Relaxed surfaces of InSe2Cu (P2/m)

Miller indices refer to the conventional cell with roughly a = 6.7 Å, b = 4.1 Å, c = 7.1 Å, beta = 86.9°. A slab's termination, or an adsorbate's site, needn't be the most stable one. Unless it was free, the lattice is the bulk crystal's, which may come from another functional.

A (001) slab (4 Cu, 4 In and 8 Se atoms), relaxed in r2SCAN+rVV10:
16
Lattice="4.1034 0 0 0 6.6927 0 0 0 26.8883" pbc="T T F"
Se 2.052 4.754 7.154
Cu 2.052 2.729 8.331
In 0 5.68 8.424
Se 0 1.638 8.774
Se 0 5.09 11.003
In 0 1.006 11.341
Cu 2.052 4.234 11.839
Se 2.052 1.967 12.607
Se 2.052 5.114 14.282
Cu 2.052 2.846 15.049
In 0 6.075 15.547
Se 0 1.99 15.885
Se 0 5.443 18.115
In 0 1.401 18.464
Cu 2.052 4.352 18.557
Se 2.052 2.326 19.734

A (100) slab (4 Cu, 4 In and 8 Se atoms), relaxed in r2SCAN+rVV10:
16
Lattice="4.1034 0 0 0 7.1206 0 0 0 26.116" pbc="T T F"
Se 2.052 2.52 7.431
Cu 2.052 4.767 8.031
Se 0 5.922 8.046
In 0 1.434 8.567
In 0 5.708 10.677
Se 0 1.167 11.197
Se 2.052 4.444 11.649
Cu 2.052 1.97 12.074
Cu 2.052 4.786 14.042
Se 2.052 2.313 14.467
Se 0 5.589 14.919
In 0 1.048 15.439
In 0 5.322 17.549
Se 0 0.834 18.071
Cu 2.052 1.989 18.085
Se 2.052 4.236 18.685

A (111) slab (12 Cu, 12 In and 24 Se atoms), relaxed in r2SCAN+rVV10:
48
Lattice="7.8505 0 0 2.4754 7.8367 0 0 0 32.7261" pbc="T T F"
Se 9.055 7.121 7.854
Cu 5.418 1.305 8.129
Se 8.852 3.449 8.052
In 0.654 0.921 8.185
Se 5.174 3.63 8.217
Se 3.071 0.106 8.598
In 3.142 2.72 9.402
Cu 7.048 2.91 9.553
Cu 5.564 6.44 10.37
In 9.155 6.768 10.467
Se 7.318 5.079 11.101
Se 6.514 1.426 11.352
Se 3.622 6.321 11.718
Se 2.727 2.714 11.984
In 0.918 0.961 12.619
Cu 4.694 1.69 12.871
Cu 3.364 4.689 13.423
In 7.23 5.317 13.693
Se 5.342 3.665 14.325
Se 6.844 7.805 14.484
Se 1.626 4.963 15.022
Se 0.671 1.242 15.195
In 9.09 7.444 15.821
Cu 2.62 0.154 16.083
Cu 1.271 3.269 16.644
In 5.127 3.816 16.905
Se 3.221 2.182 17.531
Se 4.741 6.297 17.704
Se 7.373 3.455 18.242
Se 8.876 7.595 18.401
In 6.987 5.943 19.033
Cu 3.003 6.57 19.303
Cu 7.048 1.733 19.856
In 2.974 2.462 20.107
Se 1.164 0.709 20.743
Se 2.745 4.939 21.009
Se 5.228 1.997 21.374
Se 6.899 6.181 21.625
In 5.062 4.492 22.259
Cu 8.653 4.82 22.356
Cu 4.694 0.513 23.173
In 0.749 0.704 23.324
Se 8.671 3.317 24.128
In 3.237 2.502 24.541
Se 9.044 7.629 24.509
Cu 6.324 2.118 24.597
Se 5.365 7.811 24.674
Se 5.162 4.139 24.872

A (110) slab (6 Cu, 6 In and 12 Se atoms), relaxed in r2SCAN+rVV10:
24
Lattice="7.1206 0 0 -0.3645 7.842 0 0 0 23.0929" pbc="T T F"
Se 2.252 5.02 6.883
Se 1.158 1.297 6.981
Cu 4.214 5.057 8.112
In 6.077 1.086 8.212
Cu 1.717 3.203 8.332
In 1.294 6.875 8.281
Se 4.299 2.762 8.922
Se 5.817 6.468 9.031
Se 1.021 3.525 10.603
Se 2.456 7.297 10.606
In 5.598 3.025 11.204
Cu 4.879 6.782 11.207
In 1.523 1.269 11.889
Cu 1.877 5.355 11.886
Se 6.099 0.77 12.49
Se 4.3 4.839 12.487
Se 0.939 5.668 14.062
Se 2.821 1.533 14.171
Cu 5.404 1.092 14.761
In 5.462 5.261 14.812
In 1.044 3.208 14.881
Cu 2.542 7.079 14.981
Se 5.962 2.998 16.112
Se 4.504 7.116 16.21

A (210) slab (8 Cu, 8 In and 16 Se atoms), relaxed in r2SCAN+rVV10:
32
Lattice="7.1206 0 0 -0.3645 10.5836 0 0 0 24.7202" pbc="T T F"
Se 1.089 1.018 7.234
Se 4.341 3.094 8.237
Se 2.091 7.588 8.17
In 5.866 1.072 8.259
Cu 2.031 2.664 8.595
In 1.113 9.712 9.081
Cu 4.001 7.748 9.497
Se 5.578 9.491 9.651
Se 1.018 4.364 9.85
Cu 1.788 6.648 10.317
In 5.582 3.987 10.381
Se 2.665 0.289 11.125
Se 4.262 6.061 11.128
Cu 5.133 0.003 11.599
In 1.408 2.498 11.687
Se 5.98 2.138 12.249
Se 1.141 7.408 12.471
In 5.712 7.048 13.033
Cu 1.988 9.542 13.121
Se 2.859 3.485 13.592
Se 4.456 9.257 13.595
In 1.539 5.559 14.339
Cu 5.332 2.898 14.404
Se 6.102 5.182 14.87
Se 1.542 0.055 15.069
Cu 3.119 1.798 15.223
In 5.643 10.417 15.639
Cu 5.09 6.882 16.125
Se 2.78 6.452 16.483
In 1.254 8.474 16.461
Se 5.029 1.958 16.55
Se 6.031 8.528 17.486

A (012) slab (8 Cu, 8 In and 16 Se atoms), relaxed in r2SCAN+rVV10 with the first 12 atoms held:
32
Lattice="6.6927 0 0 0.3878 10.8584 0 0 0 24.6169" pbc="T T F"
Se 5.114 4.426 10.253
Cu 2.831 4.914 10.817
Cu 4.638 10.6 11.113
Se 1.967 0.23 11.677
Se 5.457 8.476 11.795
In 1.375 8.717 12.073
In 6.093 3.696 12.544
Se 2.011 3.936 12.822
Se 5.114 1.324 12.94
Cu 2.831 1.813 13.504
Cu 4.638 7.498 13.8
Se 2.355 7.987 14.364
Se 2.15 10.343 7.414
Se 5.054 7.588 7.601
In 6.407 9.708 7.715
Cu 3.019 8.461 8.511
Se 1.821 3.626 8.808
Cu 3.86 2.641 9.003
Se 5.216 0.792 9.207
In 1.201 1.249 9.382
In 6.107 6.774 9.88
Se 2.038 7.066 10.133
Se 5.43 5.347 14.484
In 1.361 5.639 14.737
In 5.88 0.305 15.234
Se 1.865 0.762 15.41
Cu 3.608 9.772 15.613
Se 5.647 8.786 15.809
Cu 4.449 3.951 16.106
In 1.062 2.705 16.902
Se 2.414 4.824 17.016
Se 5.318 2.069 17.203
